Relaxed structures: P63/mmc Dy(0001) on P4/mmm PdHg(101)

8 cells of Dy(0001) on 6 of PdHg(101), with [1-100] along [010]; the film is strained by +0.5% and −3.4% in the plane and +1.2% along its normal. The learned potential PET-MAD placed the film on the substrate, for up to three pairs of terminations. DFT then relaxed up to 6 Å on each side of the interface, with the rest of the substrate held and the rest of the film rigid, and the same atoms of each slab alone.

The interface (Dy40Hg30Pd30), relaxed in r2SCAN+rVV10:
100
Lattice="6.0598 0 0 0 14.5585 0 0 0 38.4" pbc="T T F"
Hg 1.507 4.413 7.364
Hg 4.537 4.413 7.364
Hg 1.507 9.266 7.364
Hg 4.537 9.266 7.364
Hg 1.507 14.119 7.364
Hg 4.537 14.119 7.364
Pd 3.023 2.018 7.638
Pd 6.053 2.018 7.638
Pd 3.023 6.87 7.638
Pd 6.053 6.87 7.638
Pd 3.023 11.723 7.638
Pd 6.053 11.723 7.638
Hg 1.511 1.539 9.898
Hg 4.54 1.539 9.898
Pd 3.029 3.997 9.88
Pd 6.059 3.997 9.88
Hg 1.511 6.392 9.898
Hg 4.54 6.392 9.898
Pd 3.029 8.85 9.88
Pd 6.059 8.85 9.88
Hg 1.511 11.245 9.898
Hg 4.54 11.245 9.898
Pd 3.029 13.703 9.88
Pd 6.059 13.703 9.88
Pd 0 1.069 12.228
Pd 3.03 1.069 12.228
Hg 1.515 3.496 12.228
Hg 4.545 3.496 12.228
Pd 0 5.922 12.228
Pd 3.03 5.922 12.228
Hg 1.515 8.349 12.228
Hg 4.545 8.349 12.228
Pd 0 10.775 12.228
Pd 3.03 10.775 12.228
Hg 1.515 13.201 12.228
Hg 4.545 13.201 12.228
Pd 3.083 2.995 14.539
Pd 0.048 3.053 14.538
Pd 0.028 7.854 14.486
Pd 2.984 7.864 14.514
Pd 3.06 12.735 14.485
Pd 6.019 12.735 14.514
Hg 1.486 0.641 14.672
Hg 4.548 0.617 14.701
Hg 1.51 5.478 14.693
Hg 4.511 5.467 14.679
Hg 1.498 10.315 14.697
Hg 4.529 10.344 14.683
Hg 4.576 8.112 16.762
Hg 1.55 12.614 16.772
Hg 4.837 2.719 16.971
Hg 1.817 3.442 16.958
Hg 1.394 7.883 17.015
Hg 4.426 12.834 17.016
Pd 2.799 0.76 17.228
Pd 5.83 5.367 17.229
Pd 0.112 0.338 17.411
Pd 3.148 5.822 17.424
Pd 2.884 10.232 17.418
Pd 5.913 10.479 17.413
Dy 4.138 0.383 19.503
Dy 1.044 2.088 19.477
Dy 4.074 4.094 19.494
Dy 1.099 5.813 19.5
Dy 4.083 7.63 19.611
Dy 1.12 9.516 19.636
Dy 4.15 11.226 19.633
Dy 1.059 13.105 19.622
Dy 1.998 0.377 22.428
Dy 5.027 2.203 22.36
Dy 1.994 3.993 22.362
Dy 5.028 5.822 22.427
Dy 1.984 7.633 22.396
Dy 5.027 9.463 22.442
Dy 1.994 11.289 22.443
Dy 5.01 13.119 22.396
Dy 4.059 0.367 25.189
Dy 1.03 2.187 25.189
Dy 4.059 4.007 25.189
Dy 1.03 5.827 25.189
Dy 4.059 7.646 25.189
Dy 1.03 9.466 25.189
Dy 4.059 11.286 25.189
Dy 1.03 13.106 25.189
Dy 1.992 0.36 28.085
Dy 5.022 2.18 28.085
Dy 1.992 4 28.085
Dy 5.022 5.819 28.085
Dy 1.992 7.639 28.085
Dy 5.022 9.459 28.085
Dy 1.992 11.279 28.085
Dy 5.022 13.099 28.085
Dy 4.068 0.352 30.856
Dy 1.038 2.172 30.856
Dy 4.068 3.992 30.856
Dy 1.038 5.812 30.856
Dy 4.068 7.632 30.856
Dy 1.038 9.451 30.856
Dy 4.068 11.271 30.856
Dy 1.038 13.091 30.856

The strained slab of P63/mmc Dy(0001) alone (Dy40), relaxed in r2SCAN+rVV10:
40
Lattice="6.0598 0 0 0 14.5585 0 0 0 25.6" pbc="T T F"
Dy 4.136 0.362 7.231
Dy 1.104 2.182 7.221
Dy 4.135 4.001 7.232
Dy 1.105 5.822 7.226
Dy 4.135 7.641 7.225
Dy 1.105 9.461 7.228
Dy 4.135 11.281 7.229
Dy 1.104 13.1 7.224
Dy 2.048 0.364 9.973
Dy 5.079 2.183 9.976
Dy 2.048 4.003 9.974
Dy 5.078 5.824 9.975
Dy 2.048 7.643 9.974
Dy 5.078 9.463 9.975
Dy 2.048 11.283 9.974
Dy 5.078 13.102 9.976
Dy 4.101 0.367 12.808
Dy 1.071 2.187 12.808
Dy 4.101 4.007 12.808
Dy 1.071 5.827 12.808
Dy 4.101 7.646 12.808
Dy 1.071 9.466 12.808
Dy 4.101 11.286 12.808
Dy 1.071 13.106 12.808
Dy 2.034 0.36 15.704
Dy 5.064 2.18 15.704
Dy 2.034 4 15.704
Dy 5.064 5.819 15.704
Dy 2.034 7.639 15.704
Dy 5.064 9.459 15.704
Dy 2.034 11.279 15.704
Dy 5.064 13.099 15.704
Dy 4.11 0.352 18.475
Dy 1.08 2.172 18.475
Dy 4.11 3.992 18.475
Dy 1.08 5.812 18.475
Dy 4.11 7.632 18.475
Dy 1.08 9.451 18.475
Dy 4.11 11.271 18.475
Dy 1.08 13.091 18.475
